Relaxed point defects in MoSc3N4 (I-43m)

Each is one defect in a periodic cell, named by the atoms that it adds and removes. Nearby atoms may have rearranged, and its site needn't be the most stable one. Unless it was free, the lattice is the bulk crystal's, which may come from another functional.

One interstitial Sc atom (Mo16N64Sc49, charge +3), loosely relaxed in r2SCAN:
129
Lattice="-8.8646 -8.8646 0 -8.8646 0 -8.8646 0 -8.8646 -8.8646" pbc="T T T"
Mo -16.744 -16.741 -16.752
Mo -9.834 -9.849 -16.766
Sc -12.184 -12.234 -16.678
Sc -14.436 -14.423 -16.627
Sc -11.947 -10.232 -14.648
N -12.125 -12.256 -14.472
N -9.92 -9.979 -14.46
Sc -14.42 -16.634 -14.423
N -14.447 -14.455 -14.448
Sc -16.628 -14.422 -14.436
Sc -9.913 -12.234 -14.414
Sc -7.729 -9.979 -14.397
N -7.78 -7.771 -14.448
Sc -9.967 -7.734 -14.408
Mo -12.326 -14.306 -14.271
Mo -14.282 -12.338 -14.278
Sc -13.296 -8.864 -13.293
Mo -14.279 -14.313 -12.324
Mo -12.311 -12.33 -12.316
Sc -12.177 -16.632 -12.176
Sc -9.972 -14.422 -12.163
Sc -16.678 -12.238 -12.182
N -10.021 -12.212 -12.209
Sc -7.76 -12.17 -12.164
N -12.196 -10.095 -12.198
Sc -9.967 -9.994 -12.187
Sc -5.554 -9.961 -12.176
Sc -7.727 -7.743 -12.199
N -5.52 -7.72 -12.212
Sc -9.917 -5.49 -12.182
N -7.716 -5.532 -12.211
N -12.152 -14.454 -12.149
N -14.47 -12.259 -12.124
N -7.783 -9.952 -12.147
N -9.918 -7.754 -12.135
Sc -14.65 -10.24 -11.949
Sc -11.946 -7.485 -11.949
Sc -12.162 -14.423 -9.97
N -9.957 -14.45 -9.955
Sc -7.747 -14.391 -9.986
N -12.206 -12.21 -10.017
Sc -9.984 -12.2 -9.986
Sc -5.569 -12.169 -9.971
N -7.775 -12.143 -9.956
Sc -12.19 -9.995 -9.972
N -10.012 -10.009 -10.013
N -5.587 -9.956 -9.95
Sc -3.337 -9.982 -10.002
N -3.28 -7.771 -9.95
Sc -14.406 -7.732 -9.972
N -7.72 -7.726 -10.013
Sc -5.53 -7.745 -10.002
N -9.955 -5.577 -9.953
Sc -7.757 -5.544 -9.974
N -5.523 -5.535 -10.013
Sc -9.974 -3.318 -9.974
N -7.777 -3.286 -9.953
Sc -14.41 -12.238 -9.915
N -14.461 -9.976 -9.921
N -12.135 -7.75 -9.922
Sc -12.186 -5.49 -9.914
Mo -9.845 -16.749 -9.845
Mo -16.767 -9.839 -9.829
Mo -7.887 -9.843 -9.843
Mo -9.829 -7.888 -9.83
Mo -9.851 -9.852 -7.888
Mo -7.897 -7.88 -7.902
N -7.777 -14.448 -7.777
Sc -12.16 -12.169 -7.762
N -9.954 -12.144 -7.778
N -12.145 -9.954 -7.783
Sc -5.545 -9.992 -7.762
N -3.271 -9.974 -7.813
N -14.451 -7.775 -7.783
N -5.596 -7.753 -7.813
Sc -3.32 -7.735 -7.762
Sc -9.974 -5.551 -7.757
N -7.78 -5.577 -7.779
Sc -5.547 -5.494 -7.813
N -9.95 -3.286 -7.78
Sc -7.757 -3.313 -7.757
Sc -9.982 -14.399 -7.749
Sc -7.749 -12.193 -7.749
N -5.522 -12.212 -7.711
Sc -14.397 -9.982 -7.731
N -7.722 -10.005 -7.719
Sc -12.198 -7.747 -7.732
N -10.01 -7.73 -7.72
N -1.144 -7.722 -7.72
N -12.213 -5.533 -7.718
N -3.345 -5.516 -7.712
N -5.518 -3.331 -7.717
N -7.721 -1.134 -7.719
Sc -5.784 -7.496 -5.783
Sc -9.967 -12.17 -5.572
Sc -12.176 -9.958 -5.558
N -9.951 -9.956 -5.584
N -7.81 -7.747 -5.595
N -5.606 -5.471 -5.608
N -3.284 -3.271 -5.584
N -7.711 -12.207 -5.523
N -5.538 -10.086 -5.535
Sc -7.764 -9.993 -5.543
N -12.208 -7.716 -5.522
Sc -10.001 -7.748 -5.534
N -3.327 -7.64 -5.535
N -10.015 -5.535 -5.521
Sc -7.818 -5.493 -5.55
N -1.155 -5.519 -5.523
N -7.715 -3.328 -5.521
N -5.523 -1.147 -5.522
Mo -3.451 -5.387 -5.413
Mo -5.405 -3.421 -5.407
Mo -5.42 -5.398 -3.453
Mo -3.452 -3.414 -3.46
Sc -10.003 -9.985 -3.335
N -7.813 -9.974 -3.271
N -9.948 -7.777 -3.283
Sc -7.765 -7.733 -3.321
N -5.535 -7.635 -3.333
N -7.711 -5.516 -3.345
N -3.261 -5.468 -3.26
N -5.579 -3.274 -3.285
N -1.152 -3.331 -3.347
N -3.346 -1.143 -3.346
N -5.525 -5.517 -1.153
N -7.719 -7.718 -1.148
N -3.344 -3.327 -1.148
N -1.146 -1.137 -1.148

One interstitial Mo atom (Mo17N64Sc48, charge +2), loosely relaxed in r2SCAN:
129
Lattice="-8.8646 -8.8646 0 -8.8646 0 -8.8646 0 -8.8646 -8.8646" pbc="T T T"
Mo -16.748 -16.734 -16.754
Mo -9.829 -9.836 -16.783
Sc -12.189 -12.22 -16.674
Sc -14.442 -14.42 -16.629
Sc -11.986 -10.104 -14.796
N -14.453 -14.451 -14.454
N -12.135 -12.204 -14.463
N -9.911 -9.972 -14.476
N -7.784 -7.768 -14.451
Sc -14.429 -16.628 -14.43
Sc -16.632 -14.418 -14.441
Sc -9.939 -12.216 -14.413
Sc -7.737 -9.98 -14.407
Sc -9.993 -7.741 -14.4
Mo -12.328 -14.305 -14.291
Mo -14.265 -12.341 -14.265
Mo -12.966 -9.169 -12.937
Mo -14.298 -14.31 -12.329
Mo -12.318 -12.385 -12.327
Sc -12.192 -16.622 -12.191
N -12.165 -14.467 -12.162
Sc -9.969 -14.425 -12.175
Sc -16.68 -12.226 -12.188
N -9.99 -12.24 -12.216
Sc -7.763 -12.183 -12.176
Sc -9.924 -9.981 -12.189
Sc -5.564 -9.957 -12.187
Sc -7.733 -7.737 -12.204
N -5.531 -7.723 -12.217
Sc -9.904 -5.484 -12.184
N -7.724 -5.521 -12.214
N -14.463 -12.22 -12.133
N -7.768 -9.949 -12.149
N -9.914 -7.745 -12.133
N -12.007 -10.368 -11.992
Sc -14.801 -10.14 -11.98
Sc -11.979 -7.355 -11.988
Sc -12.174 -14.425 -9.969
N -9.96 -14.447 -9.96
Sc -7.749 -14.398 -9.988
N -12.211 -12.237 -9.983
Sc -9.988 -12.2 -9.989
Sc -5.572 -12.172 -9.981
N -7.773 -12.143 -9.957
N -9.992 -10.004 -9.993
N -5.594 -9.953 -9.961
Sc -3.347 -9.972 -10.025
N -3.292 -7.765 -9.972
Sc -14.394 -7.741 -9.998
N -7.717 -7.717 -10.011
Sc -5.536 -7.737 -10.002
N -9.962 -5.567 -9.959
Sc -7.753 -5.538 -9.974
N -5.534 -5.533 -10.014
Sc -9.98 -3.308 -9.978
N -7.784 -3.277 -9.96
Mo -9.855 -16.737 -9.855
Sc -14.407 -12.22 -9.936
N -14.482 -9.974 -9.907
Sc -12.188 -9.978 -9.917
N -12.132 -7.744 -9.921
Sc -12.186 -5.485 -9.898
Mo -16.786 -9.824 -9.82
Mo -7.875 -9.834 -9.834
Mo -9.826 -7.883 -9.827
N -3.281 -9.957 -7.912
Mo -9.843 -9.842 -7.873
Mo -7.882 -7.869 -7.887
Sc -9.983 -14.401 -7.753
N -7.781 -14.443 -7.781
Sc -12.171 -12.183 -7.764
Sc -7.747 -12.189 -7.75
N -9.951 -12.144 -7.777
N -12.146 -9.951 -7.765
Sc -5.558 -9.977 -7.782
N -14.452 -7.771 -7.785
N -5.591 -7.76 -7.793
Sc -3.334 -7.716 -7.781
N -7.781 -5.576 -7.781
Sc -9.971 -5.541 -7.753
Sc -5.559 -5.525 -7.785
N -9.954 -3.276 -7.786
Sc -7.754 -3.318 -7.754
N -5.522 -12.2 -7.711
Sc -14.41 -9.981 -7.738
N -7.716 -10.001 -7.714
Sc -12.2 -7.739 -7.734
N -10.008 -7.719 -7.716
N -1.151 -7.719 -7.721
N -12.215 -5.521 -7.725
N -3.347 -5.526 -7.716
N -5.521 -3.341 -7.709
N -7.724 -1.136 -7.722
Sc -5.655 -7.635 -5.663
Sc -9.975 -12.17 -5.578
Sc -12.185 -9.952 -5.569
Sc -7.782 -9.976 -5.555
N -9.961 -9.95 -5.591
N -7.786 -7.756 -5.588
Sc -7.787 -5.523 -5.56
N -5.597 -5.516 -5.603
N -3.289 -3.27 -5.593
N -7.709 -12.195 -5.524
N -5.475 -9.99 -5.478
N -12.215 -7.722 -5.536
Sc -10.001 -7.738 -5.54
N -3.386 -7.712 -5.522
N -10.016 -5.532 -5.534
N -1.156 -5.522 -5.528
N -7.709 -3.336 -5.526
N -5.529 -1.153 -5.527
Mo -3.458 -5.405 -5.427
Mo -5.403 -3.435 -5.407
Mo -5.434 -5.424 -3.46
Mo -3.462 -3.385 -3.478
N -5.511 -7.684 -3.385
N -1.166 -3.328 -3.357
N -3.363 -1.145 -3.363
Sc -10.026 -9.975 -3.347
N -7.915 -9.951 -3.284
N -9.969 -7.766 -3.294
Sc -7.779 -7.717 -3.337
N -7.715 -5.527 -3.346
N -3.285 -5.382 -3.278
N -5.584 -3.276 -3.291
N -7.72 -7.718 -1.153
N -5.529 -5.522 -1.152
N -3.35 -3.325 -1.158
N -1.156 -1.131 -1.157

One interstitial Mo atom (Mo17N64Sc48, charge +4), loosely relaxed in r2SCAN:
129
Lattice="-8.8646 -8.8646 0 -8.8646 0 -8.8646 0 -8.8646 -8.8646" pbc="T T T"
Mo -9.812 -9.832 -16.788
Mo -16.738 -16.725 -16.743
Sc -12.194 -12.231 -16.683
Sc -14.436 -14.414 -16.627
Sc -11.787 -10.141 -14.809
N -12.128 -12.205 -14.472
N -9.838 -9.962 -14.458
Sc -14.413 -16.61 -14.419
Sc -16.627 -14.413 -14.439
N -14.442 -14.44 -14.444
Sc -9.905 -12.233 -14.404
Sc -7.703 -9.976 -14.393
N -7.771 -7.761 -14.447
Sc -9.943 -7.725 -14.398
Mo -12.314 -14.287 -14.282
Mo -14.274 -12.346 -14.272
Mo -13.307 -9.251 -13.279
Mo -14.287 -14.293 -12.317
Mo -12.32 -12.335 -12.325
Sc -12.181 -16.613 -12.18
N -12.16 -14.437 -12.156
Sc -9.973 -14.412 -12.163
Sc -16.691 -12.244 -12.193
N -10.013 -12.205 -12.212
Sc -7.748 -12.184 -12.164
Sc -9.907 -9.979 -12.172
Sc -5.552 -9.955 -12.177
Sc -7.723 -7.73 -12.195
N -5.521 -7.713 -12.211
Sc -9.924 -5.504 -12.175
N -7.718 -5.526 -12.208
N -14.472 -12.217 -12.124
N -12.138 -10.118 -12.147
N -7.769 -9.95 -12.138
N -9.931 -7.757 -12.144
Sc -12.004 -7.488 -12.01
Sc -14.827 -10.179 -11.774
Sc -12.161 -14.413 -9.973
N -9.958 -14.443 -9.956
Sc -7.748 -14.394 -9.986
N -12.208 -12.2 -10.01
Sc -9.983 -12.2 -9.986
Sc -5.568 -12.185 -9.984
N -7.772 -12.142 -9.958
N -10.006 -10.005 -10.007
N -5.594 -9.952 -9.963
Sc -3.341 -9.978 -10.026
N -3.283 -7.76 -9.961
Sc -14.396 -7.725 -9.955
N -7.72 -7.716 -10.012
Sc -5.533 -7.732 -10.006
N -9.955 -5.573 -9.954
Sc -7.758 -5.537 -9.972
N -5.526 -5.527 -10.009
Sc -9.978 -3.318 -9.977
N -7.776 -3.268 -9.956
Mo -9.855 -16.732 -9.852
Sc -14.399 -12.242 -9.903
Sc -12.173 -9.981 -9.916
N -12.142 -7.752 -9.937
Sc -12.178 -5.505 -9.919
N -14.462 -9.958 -9.835
Mo -16.794 -9.814 -9.803
Mo -7.883 -9.834 -9.847
Mo -9.835 -7.878 -9.836
N -3.274 -9.957 -7.896
Mo -9.854 -9.845 -7.884
Mo -7.89 -7.869 -7.895
Sc -9.981 -14.4 -7.751
N -7.776 -14.441 -7.777
Sc -12.16 -12.183 -7.751
Sc -7.75 -12.191 -7.752
N -9.955 -12.144 -7.777
Sc -5.561 -9.979 -7.821
N -12.137 -9.95 -7.769
N -14.447 -7.763 -7.774
N -5.587 -7.755 -7.799
Sc -3.332 -7.725 -7.783
N -7.779 -5.573 -7.778
Sc -9.972 -5.54 -7.757
Sc -5.554 -5.508 -7.807
N -9.95 -3.268 -7.779
Sc -7.753 -3.313 -7.754
N -5.522 -12.205 -7.719
Sc -14.391 -9.977 -7.707
N -7.727 -9.999 -7.725
Sc -12.194 -7.735 -7.73
N -10.009 -7.72 -7.721
N -1.147 -7.72 -7.718
N -12.209 -5.524 -7.722
N -3.345 -5.53 -7.708
N -5.514 -3.337 -7.701
N -7.717 -1.128 -7.715
Sc -5.723 -7.499 -5.726
Sc -9.978 -12.185 -5.572
N -5.583 -10.113 -5.587
Sc -12.177 -9.953 -5.558
N -9.962 -9.952 -5.593
Sc -7.821 -9.981 -5.556
N -7.794 -7.75 -5.585
Sc -7.813 -5.506 -5.555
N -5.598 -5.466 -5.602
N -3.288 -3.278 -5.579
N -7.717 -12.199 -5.522
N -3.405 -7.788 -5.46
N -12.205 -7.708 -5.525
Sc -10.006 -7.734 -5.538
N -10.013 -5.527 -5.525
N -1.159 -5.534 -5.522
N -7.699 -3.333 -5.518
N -5.514 -1.154 -5.511
Mo -3.452 -5.414 -5.411
Mo -5.403 -3.431 -5.405
Mo -5.415 -5.428 -3.457
Mo -3.453 -3.423 -3.461
N -5.462 -7.749 -3.405
N -1.17 -3.336 -3.351
N -3.357 -1.146 -3.355
Sc -10.03 -9.98 -3.338
N -7.902 -9.953 -3.27
N -9.959 -7.761 -3.286
Sc -7.783 -7.725 -3.335
N -7.707 -5.53 -3.346
N -3.268 -5.461 -3.267
N -5.573 -3.28 -3.29
N -5.524 -5.532 -1.158
N -3.346 -3.332 -1.164
N -1.15 -1.131 -1.151
N -7.719 -7.715 -1.148

One interstitial Mo atom (Mo17N64Sc48, charge +6), loosely relaxed in r2SCAN:
129
Lattice="-8.8646 -8.8646 0 -8.8646 0 -8.8646 0 -8.8646 -8.8646" pbc="T T T"
Mo -16.686 -16.752 -16.782
Sc -12.18 -12.229 -16.697
Mo -9.855 -9.875 -16.737
Sc -14.433 -14.42 -16.632
Sc -9.698 -7.517 -14.779
Sc -12.446 -10.333 -14.641
N -12.154 -12.319 -14.469
N -10.002 -9.863 -14.508
N -7.708 -7.773 -14.463
Sc -14.399 -16.639 -14.426
N -14.424 -14.469 -14.446
Sc -16.561 -14.356 -14.413
Sc -9.941 -12.236 -14.413
Sc -7.689 -9.995 -14.412
Mo -12.328 -14.325 -14.282
Mo -14.327 -12.353 -14.27
Mo -11.082 -8.838 -13.292
Mo -14.29 -14.297 -12.312
Mo -12.322 -12.3 -12.298
N -12.151 -10.101 -12.315
Sc -12.181 -16.636 -12.175
N -12.177 -14.44 -12.177
Sc -9.967 -14.427 -12.182
Sc -16.623 -12.18 -12.163
N -9.996 -12.245 -12.192
Sc -7.694 -12.242 -12.184
Sc -14.477 -9.979 -12.169
Sc -5.535 -9.966 -12.169
Sc -7.685 -7.737 -12.19
N -5.528 -7.704 -12.204
Sc -9.952 -5.498 -12.183
N -7.729 -5.538 -12.211
N -14.455 -12.167 -12.144
N -7.712 -9.952 -12.132
N -10.011 -7.866 -12.049
Sc -12.467 -7.394 -11.934
Sc -9.707 -10.225 -11.847
N -9.966 -14.451 -9.977
Sc -12.206 -14.405 -9.984
Sc -7.734 -14.389 -9.989
Sc -14.422 -12.182 -9.966
N -12.204 -12.19 -10.024
Sc -5.565 -12.176 -9.96
N -14.437 -9.956 -9.972
Sc -3.337 -9.983 -9.996
N -5.591 -9.946 -9.955
N -3.274 -7.769 -9.957
N -7.711 -7.711 -9.999
Sc -5.542 -7.727 -9.988
N -9.962 -5.592 -9.968
Sc -7.745 -5.529 -9.98
N -5.528 -5.519 -10.023
Sc -9.963 -3.321 -9.978
N -7.774 -3.272 -9.954
Mo -9.845 -16.741 -9.901
Sc -9.984 -12.265 -9.936
N -7.764 -12.142 -9.948
Sc -12.217 -9.98 -9.931
N -10.009 -10.034 -9.856
Mo -16.748 -9.845 -9.861
Mo -9.838 -7.871 -9.855
N -12.165 -7.754 -9.918
Sc -14.47 -7.749 -9.925
Sc -12.182 -5.498 -9.891
Mo -7.836 -9.83 -9.809
Mo -7.872 -7.875 -7.867
N -1.14 -7.699 -7.892
N -7.767 -14.451 -7.784
Sc -9.983 -14.327 -7.803
Sc -12.203 -12.185 -7.751
N -9.959 -12.142 -7.76
N -12.142 -9.96 -7.778
Sc -5.603 -9.978 -7.8
N -3.293 -9.973 -7.804
Mo -9.85 -9.864 -7.834
N -14.458 -7.788 -7.774
N -5.567 -7.775 -7.76
Sc -3.351 -7.748 -7.806
N -7.774 -5.593 -7.779
Sc -9.959 -5.549 -7.753
Sc -5.554 -5.544 -7.762
N -9.958 -3.271 -7.764
Sc -7.745 -3.329 -7.753
Sc -7.734 -12.198 -7.744
N -5.53 -12.218 -7.708
Sc -14.405 -10 -7.748
N -7.739 -10.011 -7.697
Sc -12.196 -7.747 -7.734
N -9.985 -7.741 -7.723
N -12.207 -5.54 -7.712
N -3.343 -5.533 -7.712
N -5.525 -3.346 -7.707
N -7.713 -1.149 -7.737
Sc -9.964 -12.17 -5.555
Sc -12.179 -9.963 -5.562
N -9.966 -9.957 -5.584
N -7.765 -7.768 -5.592
Sc -5.613 -7.76 -5.562
Sc -7.76 -5.556 -5.572
N -5.589 -5.562 -5.582
N -3.302 -3.288 -5.562
N -7.711 -12.204 -5.515
Sc -7.767 -9.995 -5.531
N -5.582 -10.032 -5.523
N -12.193 -7.712 -5.525
Sc -9.988 -7.743 -5.532
N -10.022 -5.524 -5.528
N -1.137 -5.497 -5.543
N -7.723 -3.326 -5.526
N -5.53 -1.163 -5.525
N -3.293 -7.609 -5.417
Mo -3.459 -5.42 -5.428
Mo -5.422 -3.43 -5.418
Mo -5.476 -5.389 -3.463
Mo -3.451 -3.394 -3.453
N -7.709 -5.523 -3.355
Sc -9.987 -9.995 -3.337
N -7.772 -9.958 -3.272
N -9.966 -7.778 -3.281
Sc -7.767 -7.74 -3.337
N -5.59 -7.697 -3.344
N -3.299 -5.407 -3.26
N -5.557 -3.269 -3.283
N -1.165 -3.344 -3.341
N -3.336 -1.155 -3.344
N -7.741 -7.715 -1.17
N -5.537 -5.518 -1.15
N -3.338 -3.322 -1.148
N -1.129 -1.127 -1.141

One interstitial Mo atom (Mo17N64Sc48, charge -2, atomic moments summing to 3.6 μB), loosely relaxed in r2SCAN:
129
Lattice="-8.8646 -8.8646 0 -8.8646 0 -8.8646 0 -8.8646 -8.8646" pbc="T T T"
Sc -14.411 -14.391 -16.619
Sc -12.205 -12.186 -16.618
Mo -16.545 -16.446 -16.453
Mo -10.149 -10.052 -16.453
Sc -14.414 -16.62 -14.397
Sc -16.645 -14.431 -14.432
N -14.442 -14.446 -14.445
N -12.149 -12.155 -14.445
Sc -9.975 -12.182 -14.396
Sc -12.165 -9.951 -14.431
Sc -9.982 -7.749 -14.438
Mo -12.324 -14.273 -14.272
Mo -14.256 -12.34 -14.303
N -9.986 -9.967 -14.327
Sc -7.758 -9.973 -14.333
N -7.765 -7.745 -14.327
Mo -14.265 -14.316 -12.337
Sc -16.601 -12.341 -12.337
Mo -12.28 -12.33 -12.337
Sc -14.254 -9.994 -12.337
Sc -12.207 -16.616 -12.184
N -12.153 -14.442 -12.155
Sc -9.98 -14.389 -12.183
N -14.401 -12.195 -12.191
N -10.016 -12.197 -12.195
Sc -7.768 -12.171 -12.171
N -12.171 -10.011 -12.213
Sc -9.986 -9.972 -12.19
Sc -5.56 -9.962 -12.171
Sc -12.169 -7.74 -12.17
Sc -7.759 -7.745 -12.19
N -5.534 -7.715 -12.196
Sc -9.991 -5.562 -12.17
N -7.72 -5.561 -12.213
N -7.775 -9.957 -12.099
N -9.973 -7.759 -12.112
Mo -16.104 -10.491 -10.503
Mo -10.143 -16.453 -10.051
Sc -12.167 -14.428 -9.954
N -9.989 -14.33 -9.97
Sc -7.755 -14.334 -9.971
Sc -14.259 -12.336 -9.986
N -12.171 -12.214 -10.007
Sc -9.982 -12.189 -9.969
Sc -5.56 -12.171 -9.96
N -7.773 -12.101 -9.958
N -14.272 -10.011 -10.007
Sc -12.149 -9.965 -9.966
N -9.998 -9.999 -9.999
N -5.629 -9.958 -9.958
Sc -3.397 -9.976 -9.97
N -12.162 -7.763 -9.951
Sc -14.442 -7.724 -9.961
N -7.732 -7.733 -9.999
Sc -5.542 -7.749 -9.969
N -3.4 -7.742 -9.97
Sc -12.18 -5.551 -9.952
Sc -7.766 -5.582 -9.965
N -5.517 -5.56 -10.007
N -7.719 -3.459 -10.008
Sc -10.007 -3.289 -9.96
N -9.968 -5.57 -9.95
Mo -7.911 -9.82 -9.828
Mo -9.859 -7.871 -9.818
Mo -17.326 -9.27 -9.264
Mo -9.866 -9.83 -7.872
Mo -7.902 -7.864 -7.872
N -9.973 -12.115 -7.76
N -12.162 -9.952 -7.761
N -5.615 -7.758 -7.759
N -1.117 -7.75 -7.753
N -7.779 -5.569 -7.761
Sc -9.982 -14.429 -7.744
N -7.764 -14.326 -7.748
Sc -12.169 -12.17 -7.742
Sc -7.757 -12.185 -7.746
N -5.534 -12.199 -7.717
Sc -14.444 -9.963 -7.725
N -7.74 -9.991 -7.734
Sc -5.546 -9.974 -7.746
N -3.405 -9.967 -7.747
N -14.389 -7.75 -7.748
Sc -12.208 -7.734 -7.735
N -10.023 -7.708 -7.699
Sc -3.302 -7.749 -7.744
Sc -5.561 -5.562 -7.742
N -12.211 -5.521 -7.709
Sc -9.997 -5.523 -7.735
N -3.352 -5.515 -7.694
N -9.982 -3.342 -7.747
Sc -7.769 -3.286 -7.726
N -5.534 -3.333 -7.726
N -7.807 -1.059 -7.511
Sc -9.986 -12.168 -5.559
N -7.719 -12.212 -5.56
Sc -12.178 -9.952 -5.551
N -9.971 -9.951 -5.569
Sc -7.767 -9.964 -5.585
N -5.519 -10.012 -5.559
N -7.778 -7.759 -5.569
Sc -5.563 -7.745 -5.559
Sc -7.779 -5.553 -5.551
N -5.59 -5.572 -5.572
N -3.294 -3.276 -5.573
N -12.211 -7.708 -5.517
Sc -9.999 -7.732 -5.519
N -3.35 -7.696 -5.515
N -10.023 -5.521 -5.517
N -1.17 -5.516 -5.515
N -7.716 -3.34 -5.516
N -5.527 -1.151 -5.515
Mo -3.463 -5.404 -5.4
Mo -5.415 -3.451 -5.405
N -7.722 -10.009 -3.465
Mo -5.42 -5.416 -3.45
Mo -3.451 -3.446 -3.451
Sc -10.006 -9.963 -3.281
N -9.98 -7.751 -3.337
Sc -7.769 -7.725 -3.28
N -5.534 -7.728 -3.331
N -3.295 -5.571 -3.273
N -7.718 -5.516 -3.342
N -5.578 -3.289 -3.282
N -1.138 -3.332 -3.33
N -3.351 -1.149 -3.342
N -7.807 -7.515 -1.064
N -5.528 -5.518 -1.148
N -3.348 -3.338 -1.148
N -1.352 -1.059 -1.064

One interstitial Mo atom (Mo17N64Sc48, charge -4, atomic moments summing to 1.9 μB), loosely relaxed in r2SCAN:
129
Lattice="-8.8646 -8.8646 0 -8.8646 0 -8.8646 0 -8.8646 -8.8646" pbc="T T T"
Sc -14.398 -14.417 -16.618
Sc -12.179 -12.199 -16.619
Mo -16.454 -16.542 -16.431
Mo -10.052 -10.142 -16.431
Sc -14.429 -16.65 -14.428
Sc -16.623 -14.413 -14.393
N -14.445 -14.444 -14.444
N -12.151 -12.151 -14.444
Sc -9.946 -12.167 -14.428
Sc -12.183 -9.973 -14.392
Sc -7.75 -9.981 -14.435
Mo -12.339 -14.257 -14.295
Mo -14.268 -12.327 -14.277
N -9.965 -9.982 -14.313
Sc -9.969 -7.762 -14.34
N -7.749 -7.766 -14.313
Sc -12.317 -16.62 -12.32
Mo -14.305 -14.272 -12.336
Sc -9.977 -14.278 -12.32
Mo -12.325 -12.29 -12.336
N -12.184 -14.411 -12.184
Sc -16.619 -12.192 -12.172
N -14.437 -12.159 -12.159
N -10.005 -12.172 -12.211
Sc -7.746 -12.17 -12.169
Sc -14.404 -9.977 -12.172
N -12.195 -10.016 -12.198
Sc -9.974 -9.987 -12.186
Sc -5.561 -9.986 -12.169
Sc -12.17 -7.773 -12.171
Sc -7.744 -7.758 -12.186
N -5.559 -7.726 -12.212
Sc -9.958 -5.561 -12.171
N -7.715 -5.536 -12.198
N -7.758 -9.973 -12.115
N -9.958 -7.773 -12.096
Mo -10.498 -16.097 -10.49
Mo -16.444 -10.152 -10.088
Sc -7.731 -14.445 -9.964
Sc -12.326 -14.269 -9.972
N -9.997 -14.258 -10
Sc -14.437 -12.159 -9.952
N -12.211 -12.17 -10.003
Sc -9.966 -12.154 -9.968
Sc -5.551 -12.18 -9.95
N -14.315 -9.979 -9.979
Sc -12.197 -9.985 -9.971
N -10.005 -9.998 -9.996
Sc -3.286 -10 -9.964
Sc -14.338 -7.76 -9.974
N -12.101 -7.77 -9.958
Sc -5.576 -7.765 -9.969
N -7.732 -7.726 -9.996
N -3.472 -7.735 -9.998
Sc -12.17 -5.56 -9.958
N -9.961 -5.63 -9.958
Sc -7.747 -5.534 -9.971
N -5.561 -5.519 -10.003
Sc -9.971 -3.392 -9.974
N -7.752 -3.416 -9.98
N -7.758 -12.161 -9.95
N -5.57 -9.973 -9.95
Mo -7.877 -9.854 -9.826
Mo -9.822 -7.908 -9.837
Mo -9.256 -17.338 -9.269
Mo -9.828 -9.861 -7.876
Mo -7.871 -7.902 -7.876
N -9.952 -12.157 -7.763
Sc -14.446 -9.974 -7.756
N -12.119 -9.972 -7.759
N -14.326 -7.762 -7.751
N -5.574 -7.779 -7.762
N -7.759 -5.613 -7.759
N -9.969 -3.406 -7.75
Sc -7.757 -3.284 -7.756
N -7.764 -1.1 -7.75
Sc -9.958 -14.452 -7.735
N -7.749 -14.382 -7.748
Sc -12.169 -12.164 -7.747
Sc -7.737 -12.208 -7.735
N -5.521 -12.211 -7.712
N -7.711 -10.021 -7.705
Sc -5.524 -9.995 -7.735
N -3.349 -9.983 -7.747
Sc -12.185 -7.759 -7.745
Sc -3.28 -7.773 -7.734
N -9.992 -7.739 -7.735
Sc -5.566 -5.562 -7.747
N -12.199 -5.533 -7.715
Sc -9.972 -5.546 -7.745
N -3.337 -5.529 -7.72
N -5.518 -3.349 -7.695
N -1.065 -7.803 -7.516
Sc -12.165 -9.981 -5.56
N -9.954 -9.973 -5.584
Sc -9.967 -7.765 -5.573
N -7.758 -7.777 -5.584
N -12.215 -7.72 -5.562
Sc -7.75 -5.566 -5.56
N -5.573 -5.59 -5.574
N -10.011 -5.516 -5.562
N -3.275 -3.293 -5.574
Sc -9.948 -12.174 -5.55
N -7.708 -12.215 -5.525
Sc -7.734 -9.996 -5.508
N -5.516 -10.023 -5.524
Sc -5.557 -7.783 -5.549
N -3.342 -7.714 -5.515
N -1.152 -5.525 -5.515
N -7.697 -3.351 -5.517
N -5.515 -1.17 -5.517
Mo -3.453 -5.413 -5.404
Mo -5.405 -3.461 -5.402
N -10.001 -7.729 -3.479
Mo -5.412 -5.419 -3.454
Mo -3.447 -3.453 -3.453
N -7.748 -9.982 -3.374
Sc -9.951 -9.984 -3.266
Sc -7.746 -7.78 -3.267
N -5.515 -7.713 -3.345
N -3.286 -5.58 -3.282
N -7.722 -5.532 -3.332
N -1.153 -3.351 -3.345
N -5.574 -3.293 -3.274
N -3.334 -1.144 -3.332
N -5.516 -5.526 -1.151
N -3.341 -3.35 -1.15
N -7.509 -7.804 -1.051
N -1.064 -1.357 -1.05
